Relaxed structures from a DFT study of an O vacancy near the interface of amorphous SiO2 on amorphous InGaZnO4

They can include metastable forms and reference structures, such as a clean host or a free molecule. Learned potentials proposed many of the starting structures, and made any amorphous part.

A periodic cell (Ga20In20O149Si35Zn20, charge +2), relaxed in HSE06:
244
Lattice="11 0 0 0 11 0 0 0 26.3236" pbc="T T T"
Si 9.317 10.059 0.119
O 7.63 9.946 0.239
O 9.777 0.527 0.427
O 6.73 1.886 0.372
Zn 8.867 2.134 0.511
O 4.67 3.737 0.533
O 1.574 7.496 0.53
Zn 0.441 5.817 0.581
Ga 6.282 0.154 0.724
O 2.194 2.504 0.738
O 2.196 10.451 0.834
In 5.395 5.776 0.879
O 9.532 6.04 1.002
O 6.633 7.44 1.116
O 10.008 9.029 1.197
In 8.591 7.595 1.852
Ga 0.942 8.713 1.925
Zn 3.031 3.864 1.978
O 9.093 3.194 2.127
In 1.938 1.002 2.203
O 1.065 4.725 2.19
O 6.028 10.799 2.497
O 4.338 5.403 2.679
Zn 4.594 9.396 2.748
Ga 10.707 3.595 2.84
O 2.729 8.465 2.875
O 0.017 7.47 3.118
O 0.772 10.271 3.114
O 6.017 2.842 3.223
O 0.492 2.022 3.349
Zn 7.869 2.445 3.352
O 3.506 10.943 3.422
O 3.158 2.547 3.487
O 8.157 8.514 3.671
Ga 5.559 4.515 3.814
Zn 3.675 6.99 3.775
Zn 7.411 10.278 3.829
Zn 0.847 5.873 3.861
In 5.036 1.217 4.038
O 7.028 5.611 3.961
O 8.555 0.834 4.203
Ga 2.225 9.838 4.195
O 5.144 8.235 4.307
O 10.363 4.48 4.508
In 10.632 0.607 4.595
In 9.94 8.086 4.775
Zn 6.836 7.392 4.876
O 2.408 6.132 4.973
Ga 2.556 2.188 5.202
O 6.214 10.928 5.299
In 8.422 4.909 5.368
O 1.713 0.566 5.47
O 4.785 4.605 5.494
O 10.576 9.8 5.613
O 7.282 3.167 5.662
O 2.625 9.002 5.746
O 8.593 6.927 5.905
O 4.257 1.885 5.957
Zn 5.063 9.33 6.006
O 0.148 7.012 6.19
In 7.84 1.192 6.315
O 1.855 3.537 6.336
Zn 10.832 3.555 6.293
Ga 3.158 4.984 6.308
O 10.026 1.75 6.369
Ga 1.865 7.521 6.548
Ga 5.678 3.533 6.766
O 6.206 7.96 6.998
O 9.431 4.679 7.297
In 2.074 10.476 7.311
Zn 10.08 10.166 7.382
O 8.216 10.349 7.371
O 3.008 6.39 7.48
Ga 9.976 6.502 7.535
O 4.265 10.199 7.583
Ga 4.521 1.018 7.694
O 6.171 1.86 7.673
O 4 3.896 7.908
O 6.548 4.845 7.869
Ga 7.509 8.78 7.989
O 1.529 8.62 8.18
O 2.748 1.294 8.294
Zn 10.34 1.708 8.425
Ga 2.371 3.083 8.428
Zn 5.611 6.63 8.351
O 0.335 0.026 8.455
O 8.469 2.214 8.643
O 8.794 7.525 8.623
Ga 8.002 4.022 8.72
O 0.55 3.241 8.847
O 0.371 6.168 8.839
In 2.322 7.032 9.426
Ga 6.789 1.556 9.515
O 4.365 7.74 9.496
O 5.022 0.786 9.678
O 6.916 9.273 9.676
Zn 4.842 4.141 9.791
Ga 10.862 4.695 9.765
In 4.794 9.708 9.808
O 9.012 4.965 9.989
Zn 0.809 9.652 9.956
O 6.611 3.336 10.213
O 3.082 3.114 10.268
Ga 8.258 6.673 10.268
O 6.462 6.366 10.36
O 2.708 10.138 10.532
O 3.658 5.625 10.553
In 2.971 1.147 10.734
O 10.267 10.527 10.854
O 7.502 0.78 11.04
O 1.381 8.046 11.101
In 8.339 9.835 11.087
Ga 4.911 6.914 11.263
O 0.673 4.996 11.416
O 9.656 2.608 11.601
Zn 2.558 4.403 11.615
O 9.091 7.579 11.6
Ga 10.534 1 11.937
O 4.819 8.775 11.935
O 1.293 1.588 12.097
In 7.613 2.598 12.061
In 0.188 6.98 12.408
O 3.814 0.492 12.523
In 2.752 9.201 12.605
Zn 10.73 3.835 12.68
O 5.661 2.6 12.905
O 4.612 6.333 13.039
O 7.6 9.547 12.995
O 9.915 0.075 13.486
Si 4.883 1.237 13.454
O 2.922 4.496 13.523
O 2.121 7.169 13.507
Ga 5.746 9.211 13.548
O 10.182 5.516 13.594
Zn 8.5 7.9 13.558
O 10.425 8.426 13.764
O 5.949 0.134 13.913
Si 3.255 6.094 13.871
O 1.361 10.288 13.856
Zn 7.908 0.19 14.094
O 8.258 2.123 14.087
In 1.809 1.485 14.16
O 10.929 2.664 14.195
Si 10.813 9.914 14.224
O 6.566 7.726 14.362
In 4.84 3.884 14.48
O 4.049 9.259 14.507
O 3.945 1.963 14.586
O 6.419 5.031 14.9
Si 9.534 2.565 15.025
Si 9.732 5.476 15.153
O 8.527 6.568 15.265
Si 6.86 6.49 15.366
O 3.615 5.885 15.489
O 9.164 4.038 15.57
O 10.358 10.05 15.782
O 1.654 1.736 16.135
O 10.958 5.835 16.114
Si 4.045 9.605 16.106
O 9.718 1.572 16.274
O 5.383 10.454 16.395
O 7.882 10.842 16.424
O 2.768 10.428 16.617
Si 9.498 0.043 16.721
O 4.383 3.801 16.778
O 6.482 6.891 16.881
Si 3.535 5.222 16.989
O 4.218 8.285 16.996
Si 6.488 0.208 17.244
O 6.166 1.808 17.214
Si 2.338 0.866 17.269
O 2.028 4.939 17.443
Si 0.521 5.55 17.592
Si 4.866 2.584 17.824
Si 5.26 7.373 17.818
O 3.657 1.55 17.944
O 4.347 6.052 18.101
O 9.85 10.764 18.25
O 0.587 7.002 18.287
O 10.586 4.548 18.445
O 1.312 0.654 18.493
O 6.545 10.671 18.76
O 5.895 8.124 19.108
Si 10.862 0.645 19.18
O 5.283 3.248 19.225
O 10.116 2.073 19.262
O 2.619 8.11 19.568
Si 10.358 3.587 19.733
Si 1.185 7.38 19.726
Si 5.941 9.604 19.826
O 4.398 9.926 20.2
O 3.135 3.979 20.469
O 1.401 6.021 20.55
O 0.207 8.385 20.518
O 0.053 0.002 20.634
O 0.675 3.527 20.644
Si 4.727 3.879 20.608
O 9.138 4.117 20.672
O 5.261 5.391 20.823
Si 3.359 8.854 20.805
Si 1.788 4.568 21.103
O 6.753 9.71 21.205
Si 0.616 9.696 21.391
O 2.223 9.662 21.622
O 4.088 7.699 21.693
O 5.104 2.97 21.879
Si 5.011 6.419 22.048
Si 8.868 3.958 22.263
O 6.477 6.936 22.427
O 7.629 2.976 22.524
O 1.894 4.713 22.698
Si 6.834 10.328 22.725
O 6.151 0.793 22.809
O 8.919 7.989 22.839
O 10.938 9.657 22.836
Si 6.181 2.391 22.935
O 10.221 3.454 22.983
O 8.533 5.383 23.005
O 8.426 10.557 22.998
Si 7.856 6.852 23.216
O 4.34 5.566 23.277
Si 9.472 9.408 23.42
O 6.196 9.354 23.819
Si 2.907 5.071 23.888
O 5.796 2.855 24.451
Si 10.597 3.466 24.561
O 2.364 6.36 24.719
O 0.752 2.377 24.846
O 2.975 3.715 24.789
O 7.585 6.899 24.823
O 9.636 9.375 25.016
O 3.002 0.936 25.119
O 2.84 9.097 25.075
O 10.903 4.951 25.177
O 9.153 3.188 25.282
Si 2.266 2.381 25.436
In 8.714 5.267 25.633
In 6.202 8.447 25.615
Si 2.761 7.587 25.702
Si 3.187 10.488 25.879
Si 5.962 3.196 26.028
O 4.314 7.277 26.168
O 6.879 4.538 26.262
O 4.794 10.303 26.318

A periodic cell (Ga20In20O149Si35Zn20, charge +1, net moment 1 μB), relaxed in HSE06:
244
Lattice="11 0 0 0 11 0 0 0 26.3236" pbc="T T T"
Si 9.307 10.095 0.094
O 4.723 10.316 0.109
O 7.616 9.975 0.197
O 9.743 0.564 0.425
O 6.701 1.908 0.37
O 1.583 7.485 0.544
Zn 8.831 2.168 0.586
O 4.645 3.771 0.558
Zn 0.456 5.813 0.601
Ga 6.268 0.175 0.725
O 2.167 2.501 0.754
O 2.082 10.432 0.839
In 5.416 5.803 0.922
O 9.553 6.046 1.04
O 6.698 7.442 1.123
O 10.017 9.061 1.156
In 8.662 7.621 1.91
Ga 0.951 8.771 1.906
Zn 3.031 3.88 1.986
In 1.891 1.019 2.223
O 9.089 3.213 2.193
O 1.08 4.745 2.214
O 6.067 10.846 2.501
O 4.353 5.431 2.695
Zn 4.609 9.449 2.692
Ga 10.714 3.625 2.887
O 2.71 8.502 2.859
O 10.986 7.527 3.111
O 6.046 2.882 3.232
O 0.75 10.297 3.161
O 0.493 2.048 3.4
O 3.504 10.981 3.358
Zn 7.899 2.493 3.487
O 3.183 2.575 3.485
Zn 3.688 7.034 3.739
O 8.203 8.589 3.689
Ga 5.588 4.551 3.824
Zn 0.834 5.939 3.882
Zn 7.417 10.338 3.875
In 5.034 1.258 4.021
O 7.048 5.66 3.964
O 5.153 8.275 4.215
Ga 2.248 9.875 4.181
O 8.584 0.857 4.289
O 10.371 4.567 4.511
In 10.663 0.632 4.709
Zn 6.857 7.461 4.831
In 9.994 8.185 4.822
O 2.437 6.187 4.961
Ga 2.585 2.24 5.203
O 6.156 10.958 5.279
In 8.435 4.997 5.403
O 1.783 0.6 5.462
O 4.803 4.628 5.492
O 7.323 3.209 5.667
O 2.711 9.053 5.728
O 10.688 9.83 5.756
O 8.631 7.012 5.905
Zn 5.035 9.393 5.934
O 4.287 1.939 5.978
O 0.242 7.029 6.179
O 10.109 1.896 6.346
O 1.885 3.603 6.28
Zn 10.886 3.684 6.311
Ga 3.171 5.002 6.28
In 7.915 1.271 6.399
Ga 1.959 7.561 6.52
Ga 5.661 3.525 6.767
O 6.219 7.988 6.843
O 9.462 4.799 7.302
O 8.239 10.432 7.285
In 2.074 10.514 7.293
O 3.209 6.467 7.423
Ga 10.07 6.625 7.579
Zn 10.084 9.837 7.611
O 4.285 10.193 7.603
Ga 4.572 1.002 7.719
O 6.172 1.89 7.711
O 6.537 4.921 7.779
Ga 7.551 8.81 7.807
O 3.991 3.962 7.934
Zn 5.352 6.647 8.009
O 1.644 8.614 8.19
O 2.815 1.296 8.332
Zn 10.396 1.682 8.332
O 0.369 0.007 8.44
O 9.241 8.121 8.373
O 8.495 2.209 8.547
Ga 2.439 3.082 8.514
Ga 7.992 4.041 8.618
O 0.607 3.242 8.787
O 0.467 6.128 8.825
In 2.365 7.003 9.427
O 4.462 7.643 9.485
O 6.912 9.185 9.507
Ga 6.872 1.527 9.594
Ga 10.888 4.652 9.739
O 5.114 0.718 9.755
Zn 4.897 4.232 9.83
In 4.836 9.633 9.783
O 9.044 4.942 9.877
Zn 0.921 9.643 9.96
O 6.647 3.364 10.062
O 3.165 3.098 10.32
O 3.565 5.636 10.617
O 2.81 10.108 10.649
O 6.373 6.069 10.719
O 10.2 10.28 10.692
In 3.056 1.124 10.801
In 8.502 9.14 10.785
O 7.678 0.906 11.149
O 1.404 7.995 11.122
Ga 8.047 5.729 11.244
Ga 4.855 6.845 11.349
O 9.73 2.611 11.393
O 0.693 4.931 11.401
Ga 10.381 0.888 11.63
Zn 2.581 4.341 11.685
O 9.071 7.198 11.666
O 1.163 1.399 11.845
O 4.758 8.694 11.928
In 7.669 2.91 12.005
In 0.202 6.855 12.397
Zn 10.733 3.723 12.618
O 7.553 9.319 12.63
In 2.707 9.026 12.653
O 5.655 2.692 12.768
O 3.575 0.976 12.858
Zn 7.865 0.241 13.098
O 4.579 6.337 13.162
O 9.896 0.01 13.264
O 5.951 0.065 13.531
Si 5.008 1.371 13.548
Ga 5.765 9.166 13.471
O 2.954 4.422 13.589
O 10.217 5.407 13.604
O 2.066 7.069 13.557
Zn 8.507 7.915 13.614
O 10.398 8.375 13.641
O 1.311 10.191 13.799
In 1.699 1.343 13.913
O 8.248 2.063 13.929
Si 3.219 6.02 13.96
O 10.902 2.558 14.118
Si 10.734 9.877 14.091
In 4.986 3.928 14.511
O 6.664 7.846 14.492
O 4.072 9.259 14.467
Si 9.481 2.459 14.918
O 6.48 5.144 14.935
O 4.675 1.988 14.983
Si 9.744 5.37 15.153
O 8.609 6.542 15.321
O 9.131 3.934 15.504
Si 6.944 6.563 15.456
O 3.556 5.896 15.571
O 10.242 9.989 15.629
O 1.955 1.814 15.828
O 10.987 5.677 16.118
Si 4.101 9.659 16.059
O 9.692 1.483 16.176
O 5.401 10.572 16.295
O 2.789 10.442 16.559
O 7.87 10.734 16.634
Si 9.461 10.965 16.657
O 4.462 3.882 16.873
O 6.547 6.913 16.976
O 4.322 8.369 16.988
Si 2.44 0.957 17.075
Si 3.545 5.234 17.066
Si 6.476 0.228 17.28
O 6.28 1.845 17.331
O 2.048 4.913 17.549
Si 0.519 5.473 17.617
Si 4.933 2.606 17.827
O 3.722 1.566 17.87
Si 5.285 7.416 17.854
O 4.329 6.135 18.143
O 10.01 10.693 18.14
O 1.309 0.912 18.22
O 0.512 6.943 18.287
O 10.584 4.474 18.469
O 6.35 10.687 18.799
Si 10.956 0.661 19.028
O 5.867 8.126 19.189
O 10.092 2.007 19.262
O 5.26 3.219 19.283
O 2.53 8.032 19.604
Si 1.073 7.339 19.737
Si 10.35 3.511 19.752
Si 5.833 9.614 19.878
O 4.281 9.865 20.262
O 0.306 0 20.447
O 3.115 4.091 20.473
O 0.104 8.381 20.495
Si 4.697 3.881 20.632
O 1.227 5.995 20.602
O 0.669 3.463 20.674
O 9.121 4.043 20.677
Si 3.282 8.752 20.848
O 5.325 5.354 20.872
Si 1.733 4.565 21.126
Si 0.587 9.693 21.329
O 6.644 9.75 21.258
O 4.039 7.605 21.712
O 2.151 9.507 21.715
O 5.001 2.964 21.922
Si 5.013 6.376 22.084
Si 8.824 3.944 22.265
O 7.55 3.006 22.539
O 6.445 6.964 22.489
O 1.872 4.705 22.721
O 10.807 9.817 22.714
O 8.885 8.036 22.828
Si 6.722 10.354 22.777
O 6.051 0.821 22.876
O 8.531 5.406 22.941
Si 6.104 2.419 22.966
O 10.158 3.43 23.016
O 8.309 10.594 23.049
Si 7.862 6.861 23.21
O 4.342 5.514 23.305
Si 9.408 9.474 23.392
Si 2.899 5.042 23.907
O 6.085 9.379 23.874
O 5.744 2.904 24.478
Si 10.557 3.464 24.588
O 2.384 6.338 24.746
O 2.947 3.683 24.802
O 7.628 6.903 24.825
O 0.711 2.37 24.867
O 9.652 9.437 24.979
O 2.833 9.083 25.103
O 2.954 0.913 25.15
O 10.887 4.952 25.188
O 9.123 3.207 25.335
Si 2.225 2.363 25.455
In 6.234 8.433 25.637
In 8.711 5.284 25.688
Si 2.773 7.571 25.725
Si 3.135 10.473 25.924
Si 5.931 3.225 26.053
O 4.332 7.285 26.193
O 6.863 4.558 26.287

A periodic cell (Ga20In20O149Si35Zn20, charge +1, net moment 1 μB), relaxed in HSE06:
244
Lattice="11 0 0 0 11 0 0 0 26.3236" pbc="T T T"
O 4.753 10.311 0.037
Si 9.313 10.082 0.087
O 7.622 9.967 0.186
O 9.76 0.551 0.407
O 6.718 1.901 0.393
O 1.567 7.49 0.517
Zn 8.847 2.154 0.558
O 4.652 3.758 0.56
Zn 0.441 5.811 0.584
Ga 6.275 0.163 0.713
O 2.17 2.497 0.729
O 2.125 10.437 0.816
In 5.401 5.8 0.903
O 9.533 6.048 0.996
O 6.652 7.458 1.113
O 10.008 9.049 1.157
In 8.623 7.612 1.86
Ga 0.94 8.737 1.895
Zn 3.015 3.873 1.968
In 1.905 1.005 2.195
O 9.084 3.209 2.162
O 1.071 4.736 2.188
O 6.048 10.812 2.481
O 4.331 5.416 2.673
Zn 4.611 9.411 2.698
O 2.725 8.476 2.837
Ga 10.714 3.606 2.853
O -0.001 7.495 3.083
O 0.751 10.266 3.128
O 6.024 2.848 3.21
O 0.48 2.02 3.347
Zn 7.879 2.469 3.425
O 3.505 10.955 3.354
O 3.16 2.551 3.456
O 8.183 8.571 3.643
Zn 3.681 7.007 3.738
Ga 5.562 4.52 3.792
Zn 7.417 10.319 3.838
O 7.023 5.624 3.911
Zn 0.827 5.913 3.883
In 5.027 1.229 4.016
O 8.565 0.85 4.247
O 5.151 8.245 4.238
Ga 2.244 9.849 4.152
O 10.374 4.526 4.484
In 10.644 0.62 4.661
Zn 6.862 7.425 4.81
In 9.978 8.166 4.764
O 2.434 6.154 4.953
Ga 2.553 2.213 5.171
In 8.43 4.946 5.33
O 6.179 10.938 5.268
O 1.742 0.575 5.43
O 4.779 4.588 5.461
O 7.299 3.189 5.652
O 2.659 9.035 5.709
O 10.561 9.839 5.718
O 8.618 6.954 5.805
O 4.245 1.889 5.942
Zn 5.067 9.373 5.934
O 0.233 7.024 6.109
O 10.093 1.859 6.319
O 1.862 3.574 6.257
Zn 10.864 3.649 6.304
Ga 3.159 4.97 6.276
In 7.904 1.244 6.367
Ga 1.946 7.533 6.507
Ga 5.65 3.524 6.749
O 6.228 7.988 6.881
O 9.439 4.781 7.257
In 2.025 10.492 7.261
O 3.208 6.451 7.408
Ga 10.041 6.608 7.489
O 8.162 10.492 7.46
Zn 10.027 9.822 7.58
O 4.256 10.166 7.569
Ga 4.52 0.984 7.676
O 6.127 1.868 7.659
O 6.496 4.921 7.765
O 3.964 3.937 7.903
Ga 7.532 8.8 7.89
Zn 5.304 6.639 7.99
O 9.235 8.099 8.246
O 1.641 8.598 8.175
O 2.768 1.265 8.295
Zn 10.364 1.651 8.319
O 0.328 10.963 8.431
O 8.477 2.229 8.49
Ga 2.408 3.056 8.484
Ga 7.963 4.05 8.578
O 0.454 6.112 8.726
O 0.571 3.225 8.764
In 2.32 6.99 9.419
Ga 6.827 1.525 9.473
O 4.436 7.602 9.508
O 6.855 9.122 9.592
O 5.069 0.69 9.707
Ga 10.823 4.672 9.658
In 4.764 9.599 9.708
Zn 4.89 4.222 9.842
O 8.985 4.963 9.837
O 6.637 3.319 10.016
Zn 0.873 9.636 9.961
O 3.16 3.08 10.274
O 3.472 5.622 10.621
O 2.831 10.094 10.693
In 3.087 1.116 10.815
O 6.273 5.898 10.793
O 10.222 10.377 10.771
In 8.27 9.781 10.897
O 7.627 0.822 10.999
O 1.359 8.018 11.097
Ga 8.013 5.75 11.232
O 0.571 4.979 11.317
O 9.735 2.597 11.449
Ga 4.79 6.74 11.398
Zn 2.429 4.292 11.592
Ga 10.477 0.935 11.747
O 8.999 7.177 11.75
O 1.225 1.498 11.889
In 7.706 2.827 11.93
O 4.729 8.514 12.057
In 0.119 6.891 12.343
O 5.722 2.708 12.68
Zn 10.753 3.789 12.652
In 2.674 8.994 12.687
O 7.556 9.458 12.809
O 3.607 1.041 12.869
O 4.461 5.827 13.191
O 9.893 0.052 13.347
Si 5.026 1.466 13.543
O 2.404 4.305 13.508
O 2.082 7.029 13.497
Zn 8.518 7.909 13.547
Ga 5.745 9.184 13.528
O 5.93 0.131 13.614
Zn 7.89 0.251 13.646
O 10.249 5.45 13.642
O 10.427 8.423 13.656
O 1.339 10.265 13.789
Si 2.983 5.766 13.942
In 1.778 1.508 13.953
O 8.238 2.132 14.011
O 10.893 2.577 14.132
Si 10.783 9.912 14.126
In 5.209 4.103 14.328
O 6.646 7.78 14.447
O 4.059 9.278 14.488
O 4.7 2.23 14.911
Si 9.504 2.53 14.975
O 6.607 5.165 15.18
Si 9.799 5.441 15.191
O 8.693 6.644 15.382
O 3.432 5.667 15.525
Si 7.036 6.638 15.538
O 9.186 4.005 15.561
O 10.315 10.034 15.677
O 1.989 1.843 15.897
O 0.064 5.718 16.136
Si 4.077 9.669 16.079
O 9.708 1.532 16.221
O 5.386 10.583 16.289
O 7.88 10.769 16.509
O 2.766 10.443 16.582
Si 9.481 0.003 16.667
O 4.454 3.817 16.982
O 6.616 7.087 17.022
O 4.302 8.377 16.997
Si 2.438 0.952 17.131
Si 3.531 5.14 17.072
Si 6.497 0.207 17.256
O 6.286 1.811 17.357
O 2.047 4.885 17.643
Si 0.542 5.497 17.649
O 3.741 1.496 17.938
Si 4.942 2.56 17.892
Si 5.276 7.43 17.859
O 4.354 6.119 18.055
O 1.28 0.895 18.25
O 9.94 10.735 18.178
O 0.556 6.976 18.3
O 10.546 4.534 18.478
O 6.44 10.597 18.749
Si 10.918 0.686 19.059
O 5.799 8.096 19.241
O 10.077 2.05 19.271
O 5.307 3.132 19.361
O 2.58 8.094 19.597
Si 1.139 7.371 19.739
Si 10.323 3.558 19.752
Si 5.866 9.604 19.877
O 4.331 9.929 20.284
O 0.252 0.02 20.479
O 3.111 4.006 20.462
O 0.156 8.391 20.509
O 1.334 6.022 20.589
O 0.644 3.515 20.666
Si 4.695 3.849 20.657
O 9.096 4.082 20.685
Si 3.321 8.812 20.85
O 5.265 5.354 20.855
Si 1.757 4.565 21.108
O 6.704 9.752 21.238
Si 0.606 9.714 21.341
O 4.056 7.651 21.72
O 2.182 9.578 21.698
O 4.991 2.983 21.983
Si 5.006 6.393 22.064
Si 8.821 3.952 22.273
O 6.465 6.943 22.434
O 7.552 3.008 22.544
O 1.891 4.698 22.704
O 10.839 9.792 22.737
O 8.893 8.025 22.826
Si 6.757 10.35 22.76
O 6.077 0.813 22.86
Si 6.115 2.41 22.983
O 10.165 3.428 22.998
O 8.533 5.399 22.991
O 8.34 10.59 23.053
Si 7.853 6.866 23.208
O 4.346 5.548 23.305
Si 9.428 9.457 23.395
O 6.109 9.359 23.834
Si 2.905 5.053 23.893
O 5.765 2.872 24.501
Si 10.567 3.458 24.569
O 2.365 6.346 24.722
O 0.728 2.37 24.837
O 2.961 3.697 24.794
O 7.592 6.911 24.817
O 9.662 9.409 24.983
O 2.972 0.921 25.118
O 2.833 9.087 25.073
O 10.889 4.946 25.171
O 9.131 3.194 25.311
Si 2.239 2.368 25.431
In 8.703 5.275 25.64
In 6.199 8.445 25.619
Si 2.758 7.576 25.7
Si 3.154 10.478 25.886
Si 5.945 3.213 26.069
O 4.313 7.279 26.172
O 6.869 4.554 26.29

A periodic cell (Ga20In20O149Si35Zn20), relaxed in HSE06:
244
Lattice="11 0 0 0 11 0 0 0 26.3236" pbc="T T T"
Si 9.294 10.103 0.097
O 4.713 10.329 0.089
O 7.603 9.985 0.201
O 9.728 0.576 0.413
O 6.684 1.911 0.36
O 4.627 3.78 0.549
Zn 8.807 2.173 0.615
Zn 0.447 5.815 0.616
O 1.567 7.492 0.554
Ga 6.248 0.182 0.729
O 2.14 2.516 0.755
O 2.073 10.457 0.84
In 5.401 5.809 0.933
O 9.549 6.052 1.058
O 6.717 7.423 1.108
O 10.007 9.068 1.152
In 8.671 7.625 1.947
Ga 0.911 8.776 1.934
Zn 2.989 3.898 1.996
In 1.851 1.033 2.232
O 9.045 3.22 2.214
O 1.042 4.754 2.23
O 6.03 10.854 2.497
O 4.307 5.441 2.682
Zn 4.565 9.467 2.714
Ga 10.668 3.638 2.913
O 2.639 8.514 2.88
O 10.911 7.542 3.134
O 5.998 2.898 3.21
O 0.705 10.319 3.16
O 0.45 2.06 3.416
O 3.459 10.985 3.363
O 3.134 2.574 3.465
Zn 7.858 2.543 3.553
Zn 3.624 7.038 3.738
O 8.175 8.631 3.684
Ga 5.553 4.566 3.813
O 7.01 5.679 3.949
Zn 0.76 5.951 3.913
Zn 7.376 10.369 3.903
In 4.995 1.271 4.011
O 5.101 8.265 4.188
Ga 2.191 9.904 4.21
O 8.549 0.878 4.311
O 10.315 4.588 4.521
In 10.621 0.645 4.739
Zn 6.81 7.492 4.813
In 9.941 8.221 4.868
O 2.376 6.202 4.963
Ga 2.543 2.251 5.191
O 6.075 10.951 5.264
In 8.375 5.055 5.443
O 1.754 0.605 5.461
O 4.748 4.636 5.467
O 7.304 3.223 5.612
O 2.691 9.057 5.738
O 10.744 9.832 5.78
O 8.542 7.081 5.9
Zn 4.96 9.396 5.926
O 4.246 1.956 5.951
O 1.837 3.616 6.247
O 0.183 7.044 6.217
Zn 10.837 3.701 6.346
Ga 3.124 5.014 6.277
In 7.906 1.315 6.441
O 10.079 1.902 6.378
Ga 1.91 7.577 6.538
Ga 5.629 3.54 6.734
O 6.163 8.019 6.82
O 8.267 10.387 7.109
O 9.438 4.844 7.284
In 2.033 10.525 7.314
O 3.16 6.475 7.42
Zn 10.074 9.857 7.637
O 4.252 10.21 7.607
Ga 4.547 1.017 7.697
O 6.134 1.92 7.669
O 6.539 4.979 7.657
Ga 10.081 6.619 7.67
Ga 7.517 8.844 7.745
O 3.931 3.961 7.897
Zn 5.378 6.652 8.004
O 1.603 8.623 8.201
O 2.786 1.304 8.298
Zn 10.332 1.707 8.404
O 9.194 8.122 8.415
O 0.333 0.038 8.473
O 8.428 2.247 8.543
Ga 2.376 3.073 8.484
Ga 7.926 4.108 8.648
O 0.557 3.273 8.721
O 0.481 6.124 8.868
In 2.394 7.009 9.438
O 6.928 9.338 9.428
O 4.476 7.647 9.453
O 5.081 0.766 9.741
Ga 6.81 1.639 9.653
Zn 4.768 4.166 9.775
Ga 10.857 4.634 9.768
O 9.039 4.991 9.839
In 4.852 9.648 9.763
O 6.537 3.488 9.95
Zn 0.895 9.619 9.991
O 3.079 3.088 10.3
O 3.665 5.623 10.619
O 2.821 10.088 10.604
O 6.64 6.482 10.74
In 8.495 8.818 10.676
O 10.126 10.167 10.671
In 3.069 1.104 10.804
O 1.439 7.969 11.128
O 7.6 1.135 11.219
O 9.854 2.529 11.286
Ga 4.974 6.855 11.321
O 0.735 4.898 11.394
Ga 8.05 5.547 11.417
Ga 10.403 0.793 11.583
Zn 2.618 4.363 11.694
O 9.17 7.065 11.717
O 1.199 1.25 11.842
O 4.771 8.711 11.903
In 7.736 3.076 12.13
In 0.247 6.81 12.417
O 7.575 9.282 12.523
Zn 10.749 3.648 12.577
In 2.745 9.012 12.637
O 5.645 2.674 12.785
O 3.608 0.922 12.861
Zn 7.893 0.223 12.962
O 4.655 6.351 13.141
O 9.93 10.955 13.246
Ga 5.821 9.145 13.428
O 6 0.035 13.531
O 2.134 7.06 13.543
Zn 8.542 7.893 13.544
Si 5.042 1.333 13.554
O 3.033 4.432 13.588
O 10.352 5.328 13.635
O 10.434 8.322 13.674
O 1.343 10.132 13.826
In 1.718 1.273 13.907
O 8.3 2.001 13.944
Si 3.303 6.032 13.949
O 10.946 2.503 14.101
Si 10.756 9.832 14.091
In 5.024 3.88 14.497
O 6.736 7.832 14.466
O 4.132 9.23 14.465
Si 9.531 2.408 14.914
O 4.706 1.937 14.999
O 6.459 5.135 15.018
Si 9.802 5.319 15.148
O 8.653 6.479 15.287
Si 6.999 6.554 15.448
O 9.188 3.885 15.507
O 3.596 5.918 15.571
O 10.262 9.958 15.632
O 1.98 1.778 15.822
Si 4.153 9.64 16.048
O 0.016 5.657 16.143
O 9.758 1.454 16.192
O 5.444 10.561 16.305
O 2.836 10.415 16.554
O 7.908 10.732 16.672
Si 9.501 10.94 16.662
O 4.468 3.866 16.866
O 6.637 6.966 16.97
O 4.37 8.361 16.998
Si 2.477 0.928 17.065
Si 3.595 5.247 17.055
Si 6.507 0.229 17.29
O 6.307 1.846 17.344
O 2.101 4.955 17.572
Si 0.557 5.47 17.63
Si 4.949 2.599 17.819
Si 5.357 7.417 17.844
O 3.751 1.546 17.87
O 4.421 6.12 18.128
O 10.056 10.658 18.145
O 1.356 0.874 18.225
O 0.504 6.94 18.304
O 10.643 4.453 18.487
O 6.362 10.695 18.814
Si 10.998 0.635 19.023
O 5.91 8.123 19.198
O 10.137 1.985 19.255
O 5.261 3.219 19.281
O 2.531 8.018 19.61
Si 1.071 7.333 19.748
Si 10.383 3.485 19.756
Si 5.849 9.611 19.879
O 4.292 9.846 20.259
O 3.12 4.101 20.48
O 0.11 8.376 20.515
O 0.335 10.993 20.456
Si 4.702 3.876 20.63
O 1.219 5.987 20.613
O 0.683 3.445 20.707
O 9.134 4.005 20.664
Si 3.292 8.738 20.847
O 5.34 5.342 20.888
Si 1.738 4.564 21.138
Si 0.603 9.688 21.343
O 6.648 9.755 21.267
O 4.04 7.589 21.713
O 2.168 9.494 21.724
O 4.995 2.951 21.918
Si 5.021 6.368 22.092
Si 8.823 3.944 22.25
O 7.542 3.017 22.534
O 6.446 6.973 22.493
O 1.877 4.718 22.731
O 10.82 9.819 22.727
O 8.886 8.048 22.823
Si 6.733 10.358 22.783
O 6.058 0.824 22.889
O 8.537 5.422 22.882
Si 6.101 2.423 22.968
O 10.143 3.434 23.027
O 8.321 10.607 23.041
Si 7.871 6.864 23.198
O 4.348 5.514 23.319
Si 9.413 9.481 23.393
Si 2.9 5.053 23.919
O 6.107 9.38 23.881
O 5.736 2.918 24.473
Si 10.54 3.473 24.599
O 2.937 3.691 24.808
O 2.386 6.35 24.756
O 7.642 6.891 24.812
O 0.699 2.381 24.864
O 9.638 9.441 24.982
O 2.94 0.927 25.146
O 2.813 9.094 25.111
O 10.874 4.963 25.193
O 9.112 3.214 25.356
Si 2.209 2.374 25.46
In 6.245 8.432 25.645
In 8.699 5.289 25.72
Si 2.76 7.585 25.742
Si 3.121 10.488 25.927
Si 5.916 3.232 26.053
O 4.322 7.304 26.21
O 6.847 4.564 26.29
